Relaxed surfaces of MgPdSb (F-43m)

Miller indices refer to the conventional cell with roughly a = 6.3 Å. A slab's termination, or an adsorbate's site, needn't be the most stable one. Unless it was free, the lattice is the bulk crystal's, which may come from another functional.

A (110) slab (4 Mg, 4 Pd and 4 Sb atoms), relaxed in r2SCAN:
12
Lattice="4.4511 0 0 0 6.2948 0 0 0 20.9967" pbc="T T F"
Sb 0 3.118 7.057
Mg 0 0.081 7.344
Pd 2.226 1.669 7.336
Pd 0 4.631 9.346
Sb 2.226 6.254 9.368
Mg 2.226 3.132 9.453
Mg 0 6.279 11.544
Sb 0 3.107 11.628
Pd 2.226 1.484 11.651
Mg 2.226 3.228 13.652
Pd 0 4.816 13.661
Sb 2.226 6.266 13.939

A (110) slab with H added as an adsorbate (1 H, 8 Mg, 8 Pd and 8 Sb atoms), relaxed in r2SCAN with the first 12 atoms held:
25
Lattice="4.4511 6.2948 0 -4.4511 6.2948 0 0 0 20.9967" pbc="T T F"
Sb 0 3.118 5.807
Sb 0 9.413 5.807
Mg 0 0.081 6.094
Mg 0 6.376 6.094
Pd -2.226 7.964 6.086
Pd 2.226 7.964 6.086
Pd 0 4.631 8.096
Sb -2.226 6.254 8.118
Sb 2.226 6.254 8.118
Pd 0 10.926 8.096
Mg -2.226 9.427 8.203
Mg 2.226 9.427 8.203
Sb -0.017 3.09 10.325
Mg 0.001 12.561 10.3
Mg 0.005 6.196 10.396
Pd -2.218 7.78 10.387
Pd 2.22 7.763 10.379
Sb -0.001 9.372 10.384
Pd -0.009 11.071 12.404
Mg 2.183 3.099 12.523
Mg 2.245 9.354 12.52
Pd -0.04 4.573 12.6
Sb -2.171 6.166 12.584
Sb 2.198 6.214 12.628
H 0.431 3.204 13.473

A (110) slab with H added as an adsorbate (1 H, 8 Mg, 8 Pd and 8 Sb atoms), relaxed in r2SCAN with the first 12 atoms held:
25
Lattice="4.4511 6.2948 0 -4.4511 6.2948 0 0 0 20.9967" pbc="T T F"
Sb 0 3.118 5.807
Sb 0 9.413 5.807
Mg 0 0.081 6.094
Mg 0 6.376 6.094
Pd -2.226 7.964 6.086
Pd 2.226 7.964 6.086
Pd 0 4.631 8.096
Sb -2.226 6.254 8.118
Sb 2.226 6.254 8.118
Pd 0 10.926 8.096
Mg -2.226 9.427 8.203
Mg 2.226 9.427 8.203
Sb 0 3.083 10.302
Mg 0 12.545 10.317
Mg 0 6.199 10.392
Pd -2.223 7.768 10.384
Pd 2.223 7.768 10.384
Sb 0 9.36 10.389
Pd 0 11.038 12.417
Mg -2.139 3.043 12.545
Mg 2.139 3.043 12.545
Pd 0 4.57 12.583
Sb -2.189 6.172 12.605
Sb 2.189 6.172 12.605
H 0 3.082 13.38
